Relaxed point defects in NaTi2Ag3O6 (C2/m)

Each is one defect in a periodic cell, named by the atoms that it adds and removes. Nearby atoms may have rearranged, and its site needn't be the most stable one. Unless it was free, the lattice is the bulk crystal's, which may come from another functional.

Na in place of one O atom (Ag18Na7O35Ti12, charge -3), relaxed in r2SCAN:
72
Lattice="7.1322 0 -6.2366 -5.3503 9.2495 -0.0023 8.9186 0 6.2434" pbc="T T T"
Na 2.073 9.227 -5.49
O 6.133 1.791 -5.258
O 3.461 6.324 -5.208
Ag 3.824 3.179 -3.162
Ag 8.878 0.015 -3.092
Ag 6.419 1.406 -3.071
Ag 8.889 2.974 -3.1
Ag 1.013 4.607 -3.115
Ag 6.306 4.645 -3.115
Ag 3.538 6.297 -3.109
Ag 1.087 7.868 -3.064
Ag 5.904 7.876 -3.117
Ag -1.3 9.238 -2.778
O 1.003 1.852 -1.113
O 3.717 3.067 -1.114
O 0.672 4.632 -1.078
O 11.311 4.577 -1.086
O 6.005 4.662 -1.073
O -1.627 6.207 -1.129
O 9.013 6.318 -1.083
O 8.682 9.237 -1.079
O 11.744 1.784 -0.977
O 9.036 2.863 -1.028
O 3.692 6.408 -1.037
O 6.394 7.469 -0.992
O 6.41 1.816 -0.924
O 1.047 7.466 -0.905
O 8.683 0.011 -0.83
Ti 2.686 1.831 -0.124
Ti -0.058 3.073 -0.088
Ti 10.636 6.146 -0.059
Ti -2.675 7.41 -0.119
Na 10.726 0.002 0.021
Ti 13.383 1.49 0.046
Ti 5.419 3.118 0.045
Ti 10.701 3.05 -0.012
Na 13.37 4.548 0.011
Na 8.047 4.61 0.011
Na 2.709 4.708 0.047
Ti 0.076 6.147 0.045
Ti 5.36 6.198 -0.013
Ti 8.033 7.722 0.025
Ti 8.03 1.526 0.116
Ti 2.689 7.752 0.107
O -2.797 9.242 0.134
Na -0.102 9.245 0.09
O 4.313 1.882 0.941
O 1.692 2.895 1.036
O -1.063 7.343 0.968
O 9.689 7.414 0.995
O 7.446 9.234 1.032
O 7.295 0.012 1.144
O 9.663 1.834 1.107
O 12.41 2.876 1.083
O 7.031 2.954 1.135
O -0.591 4.572 1.071
O 10.124 4.622 1.077
O 4.769 4.666 1.089
O 1.674 6.325 1.145
O 7.066 6.346 1.061
O 4.322 7.432 1.094
Ag 10.726 1.36 2.937
Ag 5.36 7.857 2.95
Ag 6.528 0.005 3.068
Ag 4.128 1.404 3.12
Ag 7.107 3.034 3.144
Ag 4.469 4.606 3.118
Ag 7.41 6.08 3.063
Ag 1.758 6.192 3.149
Na 3.575 9.243 4.422
O 7.242 2.892 5.15
O 4.551 7.378 5.144

Na in place of one O atom (Ag18Na7O35Ti12, charge +2, atomic moments summing to 0.7 μB), loosely relaxed in r2SCAN:
72
Lattice="7.1322 0 -6.2366 -5.3503 9.2495 -0.0023 8.9186 0 6.2434" pbc="T T T"
Na 4.466 4.555 -6.163
O 6.14 1.692 -5.168
O 3.475 6.481 -5.206
Na 7.595 0.021 -4.946
Ag 3.599 3.138 -3.168
Ag 6.285 7.542 -3.156
Ag 6.158 1.658 -3.058
Ag 8.925 2.897 -3.129
Ag 0.949 4.65 -3.088
Ag 6.286 4.593 -3.092
Ag 3.577 6.338 -3.13
Ag 0.831 7.599 -3.064
Ag -1.838 9.241 -2.995
Ag 4.067 9.232 -3.006
O 13.788 0.01 -1.097
O 1.072 1.762 -1.107
O 11.726 1.809 -1.054
O 9.042 2.878 -1.061
O 3.732 3.026 -1.111
O 6.01 4.624 -1.051
O -1.606 6.188 -1.128
O 3.688 6.385 -1.057
O 6.377 7.476 -1.059
O 8.662 0.004 -0.978
O 6.376 1.779 -1.006
O 0.696 4.58 -1.022
O 11.329 4.652 -1.046
O 9.096 6.464 -1.016
O 1.022 7.459 -1.01
O -2.158 9.232 -0.824
Ti 2.805 1.769 -0.204
Ti -2.546 7.443 -0.211
Ti 5.351 6.183 -0.079
Na 10.728 0.018 0.047
Ti 8.033 1.53 -0.004
Ti -0.001 3.056 0.005
Ti 10.695 3.092 -0.048
Na 8.066 4.655 -0.024
Ti 10.697 6.161 0.037
Ti 2.697 7.748 0.015
Na -0.016 9.239 0.046
Ti 13.356 1.52 0.063
Ti 5.463 3.15 0.113
Na 2.721 4.656 0.118
Ti 0.129 6.099 0.072
Ti 8.013 7.726 0.072
O 4.327 1.81 0.992
O 9.681 1.795 1.035
O 1.684 2.715 1.037
O 7.023 6.393 1.03
O -1.026 7.396 0.986
O 4.338 7.486 1.028
O 7.363 0.009 1.078
O 12.342 2.846 1.057
O 7.049 2.907 1.104
O -0.569 4.556 1.095
O 4.77 4.652 1.094
O 10.117 4.674 1.091
O 1.68 6.366 1.114
O 9.726 7.575 1.07
O 12.765 0.003 1.161
Ag 7.182 6.103 3.049
Ag 6.85 0.009 3.057
Ag 4.495 1.694 3.09
Ag 9.903 1.722 3.057
Ag 4.473 4.622 3.141
Ag 4.576 7.517 3.053
Ag 7.182 3.028 3.171
Ag 1.827 6.232 3.174
Na 3.434 9.215 5.019
O 4.66 7.442 5.128
O 7.305 2.812 5.226

Na in place of one O atom (Ag18Na7O35Ti12, charge -2, atomic moments summing to 0.8 μB), loosely relaxed in r2SCAN:
72
Lattice="7.1322 0 -6.2366 -5.3503 9.2495 -0.0023 8.9186 0 6.2434" pbc="T T T"
Na 2.122 9.229 -5.449
O 6.132 1.764 -5.245
O 3.465 6.313 -5.205
Ag 3.805 3.152 -3.164
Ag 8.91 0.007 -3.079
Ag 6.397 1.446 -3.08
Ag 8.892 2.972 -3.097
Ag 1.005 4.602 -3.115
Ag 6.302 4.638 -3.118
Ag 3.547 6.29 -3.111
Ag 1.065 7.806 -3.078
Ag 5.964 7.804 -3.12
Ag -1.327 9.228 -2.797
O 1.013 1.844 -1.085
O 3.726 3.038 -1.1
O 0.674 4.621 -1.076
O 11.311 4.589 -1.086
O 6.004 4.66 -1.077
O -1.621 6.221 -1.116
O 9.026 6.346 -1.075
O 8.627 9.24 -1.114
O 6.401 1.81 -0.955
O 11.722 1.775 -1.005
O 9.029 2.873 -1.031
O 3.685 6.398 -1.04
O 6.377 7.486 -1.012
O 1.044 7.462 -0.947
O 8.688 0.012 -0.833
Ti 2.689 1.827 -0.095
Ti -0.051 3.078 -0.078
Ti 10.642 6.143 -0.052
Ti -2.67 7.41 -0.098
Ti 13.374 1.493 0.044
Ti 5.424 3.124 0.039
Ti 10.689 3.06 -0.019
Na 13.373 4.541 0.006
Na 8.043 4.624 0.008
Ti 0.079 6.14 0.04
Ti 5.349 6.194 -0.024
Ti 8.024 7.725 0.026
Na 10.719 0.005 0.051
Ti 8.031 1.53 0.1
Na 2.709 4.701 0.052
Ti 2.69 7.748 0.089
O -2.767 9.241 0.142
Na -0.109 9.248 0.057
O 4.329 1.877 0.979
O 1.69 2.903 1.047
O 7.055 6.363 1.048
O -1.042 7.356 0.988
O 9.696 7.447 1.007
O 7.456 9.238 1.037
O 7.266 0.012 1.114
O 9.654 1.838 1.097
O 7.025 2.942 1.123
O 12.394 2.864 1.064
O -0.595 4.574 1.069
O 10.115 4.626 1.077
O 4.772 4.667 1.083
O 1.666 6.341 1.132
O 4.314 7.432 1.084
Ag 10.671 1.381 2.95
Ag 5.298 7.823 2.97
Ag 6.63 0.001 3.051
Ag 4.194 1.468 3.118
Ag 7.12 3.042 3.142
Ag 4.475 4.624 3.115
Ag 7.386 6.101 3.062
Ag 1.763 6.197 3.147
Na 8.913 0.002 4.497
O 7.257 2.872 5.157
O 4.56 7.389 5.166

Ag in place of one O atom (Ag19Na6O35Ti12, charge +1), loosely relaxed in r2SCAN:
72
Lattice="7.1322 0 -6.2366 -5.3503 9.2495 -0.0023 8.9186 0 6.2434" pbc="T T T"
O 6.109 1.788 -5.156
O 3.419 6.418 -5.187
Ag 9.077 0.112 -3.152
Ag 6.189 4.556 -3.188
Ag 6.225 1.511 -3.115
Ag 8.731 3.093 -3.109
Ag 0.891 4.653 -3.127
Ag 3.506 6.25 -3.119
Ag 6.199 7.412 -3.134
Ag 0.882 7.704 -3.137
Ag -1.746 9.246 -3.119
Ag 3.582 3.015 -3.003
O 3.337 0.005 -1.072
O 8.663 0.027 -1.097
O 13.971 0.029 -1.054
O 0.885 1.712 -1.134
O 6.348 1.71 -1.06
O 0.605 4.632 -1.085
O 6.078 4.704 -1.131
O 11.308 4.655 -1.067
O -1.667 6.399 -1.103
O 3.694 6.407 -1.06
O 9.043 6.416 -1.085
O 6.341 7.521 -1.054
O 0.987 7.571 -1.063
O 9.019 2.922 -1.048
O 11.703 1.805 -0.897
O 3.748 2.771 -0.868
Ti 2.451 1.463 -0.224
Ti 5.534 3.219 -0.222
Ti -0.001 6.201 -0.081
Ti 2.649 7.739 -0.056
Ti 8.058 1.545 -0.022
Ti -0.09 3.137 0.026
Ti 10.698 3.126 -0.012
Na 2.667 4.631 -0.026
Ti 10.676 6.195 -0.016
Ti -2.691 7.686 0.012
Ti 8.023 7.748 -0.04
Na 10.622 9.242 0.043
Na 10.685 0.031 0.09
Ti 13.323 1.609 0.092
Na 8.073 4.688 0.075
Ti 5.325 6.262 0.066
Na 5.321 0.049 0.206
O 2.008 0.026 0.97
O 9.654 1.807 1.039
O 1.599 2.857 0.986
O 6.981 2.896 0.99
O 4.748 4.649 0.999
O -0.674 4.651 1.016
O 1.638 6.402 1.008
O 6.988 6.419 1.044
O -1.058 7.436 1.029
O 9.645 7.489 1.046
O 7.474 0.012 1.055
O 12.756 0.008 1.081
O 10.101 4.675 1.081
O 4.315 7.52 1.066
O 12.361 2.937 1.161
Ag 3.943 2.435 1.931
Ag 9.772 1.648 3.063
Ag 6.951 2.946 3.111
Ag 4.548 4.796 3.128
Ag 1.792 6.227 3.076
Ag 7.156 6.244 3.092
Ag 4.499 7.703 3.127
Ag 2.016 9.204 3.14
Ag 4.813 0.69 3.463
O 7.212 2.873 5.201
O 4.579 7.515 5.182
Na 6.208 4.66 6.219

Ag in place of one O atom (Ag19Na6O35Ti12, charge +3), relaxed in r2SCAN:
72
Lattice="7.1322 0 -6.2366 -5.3503 9.2495 -0.0023 8.9186 0 6.2434" pbc="T T T"
Na 7.07 0.002 -6.171
Na 4.413 4.667 -6.22
O 6.102 1.79 -5.189
O 3.428 6.464 -5.176
Ag 6.217 1.524 -3.155
Ag 6.196 4.506 -3.203
Ag 6.2 7.269 -3.168
Ag 8.987 0.058 -3.137
Ag 8.728 3.077 -3.12
Ag 0.916 4.657 -3.123
Ag 3.499 6.236 -3.113
Ag 0.887 7.685 -3.145
Ag 3.558 2.999 -2.999
Ag 11.769 0.503 -2.551
O 6.119 4.733 -1.153
O 8.685 0.017 -1.082
O 13.944 0.041 -1.098
O 0.868 1.697 -1.142
O 6.385 1.748 -1.115
O 8.993 2.939 -1.056
O 0.64 4.609 -1.08
O 11.301 4.698 -1.076
O -1.651 6.396 -1.081
O 9.042 6.425 -1.074
O 1.02 7.519 -1.08
O 6.318 7.54 -1.086
O -2.05 9.246 -1.108
O 11.707 1.887 -0.993
O 3.699 6.379 -1.049
O 3.785 2.721 -0.805
Ti 5.548 3.263 -0.272
Ti 2.427 1.475 -0.242
Ti 8.052 1.522 -0.053
Ti 0.026 6.182 -0.063
Ti 8.034 7.749 -0.055
Na 5.34 0.022 -0.029
Ti -0.097 3.139 -0.024
Ti 10.671 3.175 -0.031
Na 2.685 4.605 0.016
Ti 10.683 6.223 -0.006
Ti 5.331 6.272 0.049
Ti -2.662 7.681 -0.022
Ti 2.651 7.702 -0.034
Ti 13.328 1.616 0.101
Na 8.058 4.68 0.15
Na 10.673 0.057 0.18
O 7.422 0 1.031
O 9.615 1.853 1.025
O 1.676 2.797 1.007
O 6.847 2.798 1.038
O -0.647 4.628 1.016
O 4.774 4.594 1.006
O 1.656 6.381 1.02
O 6.977 6.453 1.037
O -1.001 7.462 1.025
O 9.632 7.515 1.043
O 12.757 0.036 1.052
O 2.182 0.086 1.052
O 12.328 2.904 1.131
O 10.113 4.695 1.08
O 4.316 7.501 1.077
Ag 4.032 2.505 2.106
Ag 9.736 1.66 3.046
Ag 12.499 0.006 3.096
Ag 6.96 2.961 3.121
Ag 4.582 4.908 3.129
Ag 1.813 6.218 3.092
Ag 7.171 6.286 3.095
Ag 4.475 7.76 3.143
Ag 1.916 9.224 3.097
O 7.227 2.905 5.191
O 4.593 7.559 5.204

Ag in place of one O atom (Ag19Na6O35Ti12, charge -1), loosely relaxed in r2SCAN:
72
Lattice="7.1322 0 -6.2366 -5.3503 9.2495 -0.0023 8.9186 0 6.2434" pbc="T T T"
Na 1.813 9.235 -6.06
O 3.465 6.358 -5.315
O 6.101 1.832 -5.149
Ag 9.061 2.754 -3.194
Ag 3.516 3.162 -3.179
Ag 3.714 6.54 -3.196
Ag 6.071 1.837 -3.087
Ag 6.213 4.75 -3.133
Ag 0.71 7.442 -3.093
Ag 6.487 7.804 -3.104
Ag 8.075 0.028 -3.044
O 3.687 3.086 -1.157
O -1.674 6.158 -1.184
O 0.936 1.696 -1.076
O 9.068 2.817 -1.081
O 0.637 4.589 -1.085
O 11.312 4.603 -1.078
O 5.989 4.664 -1.082
O 3.712 6.442 -1.073
O 9.043 6.374 -1.06
O 6.382 1.796 -1.042
O 11.77 1.778 -0.974
O 1.024 7.488 -1.048
O 6.4 7.482 -0.958
O -2.181 9.248 -1
O 8.715 9.237 -0.963
O 8.658 0.008 -0.945
Ti 2.68 1.773 -0.299
Ti -2.681 7.474 -0.321
Na 5.352 0.01 -0.06
Na 8.038 4.598 -0.083
Na 10.715 0.002 -0.036
Ti 8.037 1.525 0.027
Ti 13.379 1.517 0.041
Ti -0.026 3.104 0.002
Ti 5.38 3.118 0.042
Ti 10.705 3.055 -0.045
Na 13.363 4.542 0.038
Na 2.679 4.72 -0.001
Ti 10.662 6.119 0.026
Ti 0.036 6.16 -0.007
Ti 5.363 6.175 -0.049
Ti 2.704 7.745 0.035
Ti 8.024 7.691 0.03
O 4.303 1.807 0.848
O -1.066 7.432 0.824
O 1.698 2.889 0.933
O 7.027 6.311 1.045
O 7.38 0.013 1.108
O 9.678 1.758 1.053
O 7.009 2.909 1.071
O 12.341 2.868 1.081
O -0.616 4.633 1.059
O 4.716 4.633 1.061
O 10.072 4.605 1.059
O 1.642 6.377 1.064
O 9.671 7.4 1.089
O 4.33 7.495 1.06
O 7.41 9.23 1.113
Ag -2.42 9.226 1.734
Ag 7.083 6.068 3.036
Ag 4.682 1.445 3.128
Ag 9.769 1.541 3.1
Ag 7.123 3.013 3.136
Ag 4.408 4.568 3.103
Ag 9.786 4.554 3.106
Ag 1.777 6.226 3.122
Ag 4.418 7.668 3.1
Ag 7.156 0.002 3.187
Ag 7.054 9.246 3.152
O 4.496 7.523 5.15
O 7.262 2.847 5.19

Ag in place of one O atom (Ag19Na6O35Ti12, charge -3), relaxed in r2SCAN:
72
Lattice="7.1322 0 -6.2366 -5.3503 9.2495 -0.0023 8.9186 0 6.2434" pbc="T T T"
Na 1.937 9.23 -6.109
O 3.471 6.295 -5.258
O 6.128 1.814 -5.218
Ag 10.027 0.04 -4.168
Ag 9.033 2.61 -3.177
Ag 3.484 3.2 -3.203
Ag 6.239 4.643 -3.155
Ag 3.626 6.537 -3.157
Ag 6.593 7.774 -3.173
Ag 5.608 1.427 -3.069
Ag 0.904 4.707 -3.142
Ag 0.181 7.857 -3.082
Ag 2.444 9.175 -3.031
O 3.691 3.172 -1.175
O -1.656 6.157 -1.182
O 0.971 1.788 -1.11
O 9.082 2.82 -1.083
O 0.687 4.623 -1.088
O 11.327 4.576 -1.096
O 6.017 4.676 -1.113
O 9.058 6.312 -1.11
O 3.726 6.447 -1.064
O 8.676 0.011 -0.956
O 6.434 1.842 -1.025
O 11.793 1.784 -1.015
O 1.067 7.465 -0.998
O 6.437 7.461 -1.042
O 8.853 9.234 -1.021
Ti 2.715 1.876 -0.272
O -2.514 9.234 -0.314
Ti -2.657 7.373 -0.191
Na 10.726 -0.001 -0.139
Ti 10.734 3.04 -0.06
Na 8.062 4.598 -0.088
Na 5.28 0.003 -0.049
Ti 8.043 1.526 0.001
Ti 13.401 1.479 0.009
Ti -0.057 3.071 -0.014
Ti 5.454 3.144 -0.009
Na 13.385 4.521 0.007
Na 2.73 4.743 0.048
Ti 0.111 6.14 -0.03
Ti 10.639 6.12 0.006
Ti 5.392 6.208 -0.046
Ti 8.067 7.721 -0.02
Ti 2.702 7.762 0.012
O 4.332 1.889 0.811
O -1.047 7.328 0.9
O 7.371 9.225 0.923
O 9.702 1.75 1.033
O 1.727 2.896 0.951
O 12.386 2.871 1.047
O 7.062 6.331 1.009
O 9.689 7.394 1.013
O 4.369 7.513 1.043
O 7.352 0.019 1.08
O 7.055 2.952 1.074
O -0.585 4.59 1.05
O 10.085 4.592 1.051
O 4.78 4.676 1.052
O 1.685 6.352 1.094
Ag 7.017 6.095 3.022
Ag 4.852 1.468 3.066
Ag 9.801 1.601 3.078
Ag 7.197 3.077 3.108
Ag 4.438 4.528 3.089
Ag 1.834 6.147 3.108
Ag 4.472 7.674 3.097
Ag 1.905 9.246 3.149
Ag 12.154 0.072 3.248
O 7.283 2.889 5.138
O 4.547 7.409 5.149

Ag in place of one O atom (Ag19Na6O35Ti12, charge +2, atomic moments summing to 0.7 μB), loosely relaxed in r2SCAN:
72
Lattice="7.1322 0 -6.2366 -5.3503 9.2495 -0.0023 8.9186 0 6.2434" pbc="T T T"
O 6.107 1.788 -5.171
O 3.425 6.441 -5.179
Ag 6.191 4.538 -3.197
Ag 9.018 0.077 -3.145
Ag 6.22 1.518 -3.135
Ag 8.715 3.085 -3.114
Ag 0.902 4.652 -3.124
Ag 3.503 6.24 -3.113
Ag 6.198 7.325 -3.144
Ag 0.885 7.691 -3.138
Ag -1.759 9.248 -3.135
Ag 3.572 3.005 -2.997
O 3.32 0.002 -1.089
O 8.669 0.022 -1.089
O 13.964 0.03 -1.073
O 0.871 1.697 -1.143
O 6.364 1.73 -1.087
O 0.616 4.622 -1.083
O 6.108 4.72 -1.145
O 11.308 4.674 -1.069
O -1.661 6.399 -1.087
O 3.698 6.398 -1.052
O 9.043 6.415 -1.077
O 1 7.549 -1.066
O 6.332 7.525 -1.067
O 9.004 2.932 -1.049
O 11.702 1.839 -0.932
O 3.768 2.743 -0.832
Ti 5.548 3.249 -0.252
Ti 2.43 1.464 -0.24
Ti 0.011 6.191 -0.072
Ti 8.058 1.533 -0.035
Ti -0.094 3.135 0.006
Ti 10.686 3.151 -0.019
Na 2.672 4.621 -0.026
Na 13.336 4.661 0.007
Ti 10.679 6.207 -0.011
Ti -2.675 7.683 0.003
Ti 2.651 7.722 -0.042
Ti 8.028 7.749 -0.049
Na 5.33 0.042 0.097
Na 10.684 0.04 0.107
Ti 13.325 1.61 0.096
Na 8.065 4.683 0.122
Ti 5.332 6.268 0.062
Na 10.631 9.241 0.066
O 7.448 0.007 1.047
O 2.083 0.058 1.009
O 9.639 1.823 1.029
O 1.633 2.829 0.986
O 6.921 2.853 1.011
O -0.661 4.637 1.015
O 4.758 4.62 0.998
O 1.648 6.389 1.012
O 6.982 6.434 1.046
O -1.03 7.451 1.031
O 9.637 7.496 1.047
O 12.758 0.019 1.068
O 10.11 4.683 1.084
O 4.319 7.514 1.072
O 12.347 2.918 1.151
Ag 3.961 2.513 1.979
Ag 9.755 1.651 3.05
Ag 6.958 2.951 3.117
Ag 4.577 4.863 3.132
Ag 1.804 6.218 3.084
Ag 7.168 6.265 3.098
Ag 4.492 7.732 3.138
Ag 1.974 9.203 3.123
Ag 4.743 0.641 3.548
O 7.218 2.885 5.198
O 4.587 7.534 5.197

Ag in place of one Ti atom (Ag19Na6O36Ti11, charge -3), relaxed in r2SCAN:
72
Lattice="7.1322 0 -6.2366 -5.3503 9.2495 -0.0023 8.9186 0 6.2434" pbc="T T T"
Na 4.5 4.596 -6.199
O 3.427 6.376 -5.19
O 5.831 1.491 -5.043
Ag 8.92 0.013 -3.127
Ag 6.18 1.553 -3.065
Ag 3.565 3.034 -3.116
Ag 8.968 3.029 -3.08
Ag 3.561 6.222 -3.127
Ag 0.892 7.712 -3.11
Ag 6.242 7.669 -3.123
Ag 6.241 4.687 -3.048
O 1.274 1.505 -1.206
O 0.719 4.971 -1.207
O 8.674 0.033 -1.068
O 3.755 2.88 -1.054
O 11.345 4.627 -1.062
O 3.695 6.392 -1.054
O 9.052 6.378 -1.055
O 6.352 7.452 -1.055
O 8.611 9.192 -1.06
O 11.564 1.698 -1.038
O 6.4 1.774 -1.043
O 9.004 2.916 -1.036
O 5.981 4.622 -1.025
O -1.683 6.371 -1.04
O 1.059 7.639 -1.036
O -1.922 9.177 -1.049
Na -0.01 0.05 -0.011
Na 5.396 0.024 0.011
Ti 2.667 1.545 -0.006
Ti 13.355 1.531 0.007
Ti 8.034 1.558 -0.006
Ag -0.002 3.066 -0.02
Ti 5.343 3.065 0.046
Ti 10.705 3.075 -0.033
Na 2.631 4.603 -0.024
Na 8.028 4.646 -0.009
Ti 0 6.149 0.004
Ti 5.341 6.157 0.018
Ti 10.714 6.181 -0.01
Ti -2.62 7.743 0
Ti 2.653 7.719 -0.023
Ti 7.999 7.713 0.038
Na 5.307 9.22 0.001
O 4.469 1.711 1.049
O 9.667 1.771 1.038
O 7.049 2.904 1.041
O 10.058 4.638 1.029
O -1.022 7.62 1.046
O 7.254 9.137 1.048
O 7.442 0.03 1.079
O 12.289 2.869 1.064
O 4.699 4.618 1.072
O 6.993 6.333 1.066
O 1.702 6.423 1.053
O 4.343 7.476 1.064
O 9.664 7.49 1.058
O -3.323 9.237 1.055
O 1.992 2.797 1.167
O -0.681 4.945 1.209
Ag 4.454 1.545 3.122
Ag 9.861 1.556 3.057
Ag 7.082 3.015 3.088
Ag 4.453 4.618 3.124
Ag 9.815 4.709 3.054
Ag 1.789 6.218 3.117
Ag 7.129 6.194 3.139
Ag 4.466 7.668 3.128
Ag 1.787 9.245 3.128
Ag 7.122 9.212 3.123
O 6.909 2.773 5.077
O 4.578 7.503 5.191

Ag in place of one Ti atom (Ag19Na6O36Ti11, charge -2, atomic moments summing to 0.9 μB), relaxed in r2SCAN:
72
Lattice="7.1322 0 -6.2366 -5.3503 9.2495 -0.0023 8.9186 0 6.2434" pbc="T T T"
Na 7.121 0.02 -6.205
Na 4.495 4.6 -6.213
O 3.425 6.38 -5.204
O 5.825 1.456 -4.989
Ag 8.923 0.019 -3.114
Ag 3.566 3.032 -3.112
Ag 8.932 3.029 -3.095
Ag 6.246 4.65 -3.104
Ag 3.554 6.231 -3.138
Ag 0.885 7.713 -3.111
Ag 6.246 7.65 -3.13
Ag 6.178 1.538 -3.014
O 0.718 4.992 -1.247
O 8.663 0.043 -1.057
O 1.176 1.576 -1.131
O 5.961 4.614 -1.06
O 11.352 4.625 -1.08
O -1.684 6.393 -1.06
O 3.689 6.411 -1.07
O 9.048 6.376 -1.072
O 6.357 7.452 -1.069
O 11.64 1.729 -1.044
O 6.394 1.774 -1
O 3.739 2.862 -1.049
O 9.019 2.891 -1.043
O 1.043 7.659 -1.03
O -1.966 9.212 -1.047
O 8.62 9.2 -1.04
Na 2.642 4.621 -0.064
Ti 2.698 1.526 -0.007
Ti 8.039 1.558 0.024
Ag 0.062 3.034 0.015
Ti 5.352 3.089 0.048
Ti 10.714 3.076 -0.031
Na 8.021 4.632 -0.031
Ti 0.017 6.159 -0.045
Ti 5.335 6.168 -0.009
Ti 10.701 6.176 -0.044
Ti -2.64 7.718 0.011
Ti 2.654 7.731 -0.018
Ti 7.999 7.702 0.04
Na 5.316 9.229 -0.038
Na 5.378 0.028 0.065
Ti 13.374 1.508 0.056
O 10.062 4.633 1.001
O 6.989 6.327 1.045
O 1.689 6.417 1.034
O -1.033 7.562 1.047
O 7.245 9.135 1.049
O 7.445 0.028 1.101
O 4.406 1.741 1.066
O 9.686 1.772 1.05
O 1.887 2.843 1.114
O 7.027 2.905 1.081
O 12.302 2.868 1.068
O 4.692 4.629 1.057
O -0.637 4.807 1.114
O 4.344 7.482 1.051
O 9.658 7.469 1.057
O -3.303 9.248 1.067
Ag 9.818 4.711 3.019
Ag 4.464 1.572 3.13
Ag 9.837 1.593 3.091
Ag 7.125 3.016 3.148
Ag 4.458 4.625 3.108
Ag 1.783 6.219 3.099
Ag 7.121 6.197 3.119
Ag 4.462 7.67 3.116
Ag 7.102 9.211 3.124
Ag 1.791 9.246 3.15
O 7.102 2.79 5.179
O 4.575 7.512 5.184

Ti in place of one O atom (Ag18Na6O35Ti13, charge +2), loosely relaxed in r2SCAN:
72
Lattice="7.1322 0 -6.2366 -5.3503 9.2495 -0.0023 8.9186 0 6.2434" pbc="T T T"
Na 4.395 4.547 -6.143
O 3.462 6.42 -5.279
O 6.116 1.715 -5.218
Ag 6.237 1.607 -3.169
Ag 8.939 2.905 -3.169
Ag 3.555 2.959 -3.155
Ag 3.578 6.355 -3.159
Ag 0.871 7.604 -3.185
Ag 6.239 4.535 -3.139
Ag 0.939 4.587 -3.131
Ag 6.377 7.323 -3.085
Ag -1.9 9.231 -2.85
Ag 9.634 0.005 -2.723
O 0.865 1.764 -1.156
O 6.419 1.941 -1.137
O 9.036 2.852 -1.08
O 3.687 3.037 -1.087
O 0.678 4.565 -1.071
O 11.309 4.617 -1.074
O 5.984 4.691 -1.092
O -1.67 6.18 -1.082
O 8.998 6.342 -1.065
O 3.688 6.427 -1.066
O 1.053 7.338 -1.141
O 8.612 9.242 -1.088
O 8.49 0.008 -0.983
O 11.705 1.752 -1.011
O 6.345 7.506 -0.982
Na 5.487 0.019 -0.799
Ti 2.506 1.811 -0.36
Ti -2.844 7.417 -0.348
Ti 10.673 3.067 -0.055
Ti 5.426 3.21 -0.074
Ti 0.091 6.059 -0.106
Ti 13.308 1.47 0.044
Ti 7.977 1.558 0.041
Ti -0.159 3.075 -0.004
Na 8.002 4.624 -0.002
Ti 10.552 6.102 -0.016
Ti 5.323 6.222 0.012
Ti 2.631 7.722 0.017
Ti 7.977 7.746 0.037
Na 10.667 0.015 0.091
Na 2.697 4.692 0.064
O -3.108 9.242 0.499
O 4.404 1.63 0.865
O -0.954 7.603 0.868
O 7.183 0.012 1.028
O 9.612 1.77 1.016
O 1.7 2.817 0.952
O -0.643 4.609 1.048
O 4.26 7.51 1.034
O 9.676 7.488 1.013
O 12.309 2.825 1.062
O 6.952 2.905 1.071
O 4.724 4.629 1.06
O 10.05 4.617 1.057
O 1.59 6.367 1.064
O 6.986 6.38 1.06
O 7.393 9.239 1.082
Ti -1.517 9.245 1.377
Ag 9.822 1.514 3.035
Ag 6.993 0.006 3.09
Ag 4.613 1.942 3.125
Ag 7.186 3.098 3.127
Ag 4.473 4.734 3.113
Ag 1.816 6.179 3.113
Ag 7.136 6.25 3.089
Ag 4.476 7.772 3.051
O 4.442 7.45 5.088
O 7.224 2.898 5.192
Na 3.551 9.226 6.208

Ti in place of one O atom (Ag18Na6O35Ti13, charge +4), loosely relaxed in r2SCAN:
72
Lattice="7.1322 0 -6.2366 -5.3503 9.2495 -0.0023 8.9186 0 6.2434" pbc="T T T"
Na 4.447 4.502 -6.129
O 6.163 1.707 -5.211
O 3.492 6.372 -5.176
Ag 6.413 1.905 -3.214
Ag 1.048 7.376 -3.2
Ag 8.973 0.066 -3.146
Ag 3.588 3.032 -3.094
Ag 8.999 3.082 -3.107
Ag 0.924 4.537 -3.087
Ag 6.243 4.774 -3.083
Ag 3.66 6.263 -3.103
Ag 6.011 8.003 -2.898
Na 5.367 0.035 -1.627
O 1.067 1.668 -1.063
O 6.382 1.951 -1.147
O 3.699 3.015 -1.059
O -1.655 6.16 -1.065
O 0.998 7.35 -1.129
O 9.041 2.903 -1.033
O 0.703 4.533 -1.033
O 11.324 4.587 -1.005
O 5.962 4.741 -1.017
O 3.679 6.424 -1.026
O 9.053 6.387 -1.038
O 8.646 9.235 -1.013
O 8.474 0.025 -0.893
O 11.726 1.797 -0.922
O 6.368 7.481 -0.898
O -1.986 9.217 -0.393
Ti 8.002 1.677 -0.087
Ti 2.698 1.812 -0.14
Ti -2.648 7.364 -0.137
Ti 2.634 7.648 -0.074
Na 10.631 0.023 0.036
Ti 13.356 1.482 0.048
Ti -0.056 3.037 -0.017
Ti 5.445 3.24 0.026
Na 8.04 4.681 0.046
Ti 0.105 6.024 0.021
Ti 10.649 6.114 -0.022
Ti 10.72 3.068 0.121
Na 2.72 4.678 0.117
Ti 5.359 6.247 0.132
Ti 8.026 7.729 0.077
O 4.39 1.803 1.021
O -0.976 7.375 1.025
O 9.728 7.48 1.037
O 1.336 9.236 1.021
O 9.568 1.761 1.089
O 1.717 2.809 1.065
O 6.994 2.913 1.072
O -0.587 4.547 1.09
O 4.747 4.649 1.138
O 10.095 4.654 1.113
O 1.629 6.366 1.082
O 7.011 6.391 1.144
O 4.201 7.542 1.103
Ti -0.496 9.215 1.084
O 7.422 9.242 1.138
O 12.342 2.824 1.154
Ag 6.977 0.003 3.145
Ag 9.648 1.603 3.137
Ag 7.069 3.023 3.149
Ag 7.156 6.154 3.141
Ag 6.538 9.2 3.076
Ag 4.464 4.588 3.187
Ag 1.702 6.242 3.15
Ag 4.289 7.596 3.151
Ag 4.283 1.522 3.261
O 7.275 2.835 5.203
O 4.637 7.498 5.18
Na 3.581 9.211 6.206
